Relaxed surfaces of ScBi (Fm-3m)

Miller indices refer to the conventional cell with roughly a = 6.0 Å. A slab's termination, or an adsorbate's site, needn't be the most stable one. Unless it was free, the lattice is the bulk crystal's, which may come from another functional.

A (100) slab (5 Bi and 5 Sc atoms), relaxed in r2SCAN+rVV10:
10
Lattice="4.2305 0 0 0 4.2305 0 0 0 26.8657" pbc="T T F"
Bi 0 0 7.298
Sc 2.115 2.115 7.588
Sc 0 0 10.397
Bi 2.115 2.115 10.475
Bi 0 0 13.433
Sc 2.115 2.115 13.433
Bi 2.115 2.115 16.391
Sc 0 0 16.468
Sc 2.115 2.115 19.277
Bi 0 0 19.568

A (310) slab (30 Bi and 30 Sc atoms), relaxed in r2SCAN+rVV10:
60
Lattice="5.9828 0 0 0 18.9194 0 0 0 29.0895" pbc="T T F"
Bi 2.991 0.11 7.276
Sc 0 0.313 7.699
Bi 0 12.329 8.171
Bi 0 3.049 8.326
Sc 2.991 2.811 8.574
Sc 2.991 12.547 8.572
Bi 2.991 15.27 9.214
Bi 2.991 5.698 9.251
Sc 0 15.004 9.455
Sc 0 5.682 9.579
Bi 0 8.538 10.103
Sc 2.991 18.053 10.147
Bi 0 17.936 10.282
Sc 2.991 8.348 10.451
Sc 0 11.337 11.054
Sc 0 1.902 11.234
Bi 2.991 11.297 11.16
Bi 2.991 1.901 11.315
Sc 2.991 14.202 12.129
Sc 2.991 4.733 12.207
Bi 0 14.172 12.204
Bi 0 4.702 12.289
Sc 0 7.617 13.031
Bi 2.991 17.039 13.066
Bi 2.991 7.546 13.223
Sc 0 17.01 13.167
Bi 0 10.429 14
Sc 2.991 10.436 14.006
Bi 0 0.936 14.095
Sc 2.991 0.935 14.093
Sc 0 13.254 14.997
Bi 2.991 13.254 14.995
Sc 0 3.754 15.083
Bi 2.991 3.76 15.089
Bi 0 6.643 15.867
Sc 2.991 16.099 15.922
Bi 0 16.07 16.024
Sc 2.991 6.572 16.058
Bi 2.991 9.488 16.801
Bi 2.991 0.018 16.885
Sc 0 9.457 16.883
Sc 0 18.907 16.96
Bi 0 12.289 17.774
Bi 0 2.892 17.929
Sc 2.991 12.287 17.856
Sc 2.991 2.852 18.036
Sc 0 5.842 18.638
Bi 2.991 15.173 18.807
Sc 0 15.056 18.943
Bi 2.991 5.651 18.986
Sc 2.991 8.507 19.511
Sc 2.991 18.105 19.635
Bi 0 8.491 19.839
Bi 0 17.839 19.876
Sc 0 1.643 20.517
Sc 0 11.379 20.516
Bi 2.991 11.141 20.764
Bi 2.991 1.861 20.919
Sc 2.991 13.876 21.39
Bi 0 14.08 21.813

A (310) slab (15 Bi and 15 Sc atoms), relaxed in r2SCAN+rVV10:
30
Lattice="5.9828 0 0 0 9.4597 0 0 0 28.1436" pbc="T T F"
Bi 2.991 0.07 7.253
Sc 0 0.275 7.639
Bi 0 3.003 8.293
Sc 2.991 2.782 8.556
Bi 2.991 5.665 9.213
Sc 0 5.609 9.53
Sc 2.991 8.492 10.123
Bi 0 8.505 10.243
Sc 0 1.905 11.215
Bi 2.991 1.861 11.284
Sc 2.991 4.735 12.169
Bi 0 4.711 12.258
Sc 0 7.591 13.087
Bi 2.991 7.578 13.08
Bi 0 0.946 14.072
Sc 2.991 0.946 14.072
Sc 0 3.761 15.057
Bi 2.991 3.774 15.064
Bi 0 6.64 15.886
Sc 2.991 6.616 15.975
Bi 2.991 0.031 16.859
Sc 0 9.447 16.929
Bi 0 2.847 17.9
Sc 2.991 2.86 18.021
Sc 0 5.742 18.613
Bi 2.991 5.686 18.93
Sc 2.991 8.57 19.587
Bi 0 8.349 19.851
Sc 0 1.617 20.504
Bi 2.991 1.822 20.89

A (110) slab (14 Bi and 14 Sc atoms), relaxed in r2SCAN+rVV10:
28
Lattice="5.9828 0 0 0 8.461 0 0 0 29.7068" pbc="T T F"
Bi 2.991 0.004 7.332
Sc 0 0.011 7.8
Bi 0 2.239 9.524
Bi 0 6.22 9.498
Sc 2.991 1.91 9.623
Sc 2.991 6.557 9.623
Bi 2.991 4.228 11.566
Sc 0 8.439 11.649
Sc 0 4.251 11.672
Bi 2.991 0.006 11.798
Bi 0 2.103 13.765
Sc 2.991 2.177 13.822
Sc 2.991 6.284 13.798
Bi 0 6.358 13.814
Sc 0 0.062 15.909
Sc 0 4.169 15.885
Bi 2.991 4.243 15.941
Bi 2.991 8.449 15.893
Bi 0 6.34 17.908
Sc 2.991 2.095 18.035
Bi 0 2.117 18.14
Sc 2.991 6.368 18.058
Sc 0 4.436 20.084
Sc 0 8.25 20.084
Bi 2.991 0.126 20.209
Bi 2.991 4.107 20.182
Sc 2.991 6.335 21.907
Bi 0 6.342 22.375

A (210) slab (12 Bi and 12 Sc atoms), relaxed in r2SCAN+rVV10:
24
Lattice="5.9828 0 0 -2.9914 6.689 0 0 0 29.6158" pbc="T T F"
Bi 2.991 0.044 7.262
Sc 0 0.185 7.712
Bi 0 2.804 8.691
Sc 2.991 2.498 8.927
Sc 0 5.418 10.007
Bi 2.991 5.286 10.111
Sc 0 1.347 11.431
Bi 2.991 1.317 11.557
Bi 0 4.035 12.737
Sc 2.991 4.017 12.832
Bi 0 0.016 14.114
Sc 0 6.643 14.19
Sc 0 2.722 15.425
Bi 2.991 2.659 15.501
Sc 2.991 5.348 16.784
Bi 0 5.33 16.878
Bi 0 1.358 18.059
Sc 2.991 1.328 18.185
Bi 2.991 4.078 19.505
Sc 0 3.946 19.609
Sc 0 0.178 20.688
Bi 0 6.561 20.925
Sc 2.991 2.491 21.903
Bi 0 2.632 22.354

A (511) slab (28 Bi and 28 Sc atoms), relaxed in r2SCAN+rVV10:
56
Lattice="8.461 0 0 -2.1153 10.9912 0 0 0 31.0196" pbc="T T F"
Sc 0.009 0.672 7.815
Bi 6.221 2.234 7.867
Bi 2.243 2.251 7.881
Sc -0.022 4.105 8.806
Sc 4.25 4.155 8.817
Bi 2.098 6.165 9.043
Bi 6.36 6.224 9.054
Sc 4.168 8.044 9.912
Sc 0.06 8.071 9.923
Bi 6.341 10.121 10.238
Bi 2.119 10.162 10.171
Sc 2.155 1.217 10.772
Sc 6.307 1.217 10.773
Bi -0.001 3.224 11.566
Bi 4.231 3.239 11.558
Sc 2.105 5.285 12.043
Sc 6.355 5.297 12.021
Bi -0.005 7.32 12.687
Bi 4.234 7.315 12.685
Sc 2.118 9.392 13.153
Sc 6.342 9.375 13.225
Bi 2.112 0.424 13.716
Bi 6.349 0.425 13.709
Sc -0.001 2.423 14.413
Sc 4.231 2.422 14.421
Bi 2.117 4.471 14.947
Bi 6.344 4.479 14.929
Sc 0.008 6.513 15.512
Sc 4.222 6.513 15.508
Bi 6.347 8.548 16.09
Bi 2.114 8.556 16.072
Sc -0.001 10.604 16.598
Sc 4.231 10.604 16.607
Bi -0.003 1.61 17.31
Bi 4.234 1.611 17.303
Sc 6.349 3.651 17.795
Sc 2.112 3.635 17.867
Bi -0.004 5.712 18.334
Bi 4.235 5.706 18.333
Sc 2.125 7.741 18.976
Sc 6.337 7.729 18.999
Bi 0 9.788 19.462
Bi 4.231 9.802 19.453
Sc 0.039 0.818 20.246
Sc 4.191 0.818 20.247
Bi 2.111 2.865 20.848
Bi 6.35 2.906 20.782
Sc 0.063 4.982 21.108
Sc 4.17 4.955 21.097
Bi 6.331 6.802 21.965
Bi 2.133 6.862 21.976
Sc -0.02 8.871 22.203
Sc 4.252 8.922 22.214
Bi 1.988 10.776 23.139
Sc 6.337 1.363 23.204
Bi -1.991 10.793 23.153
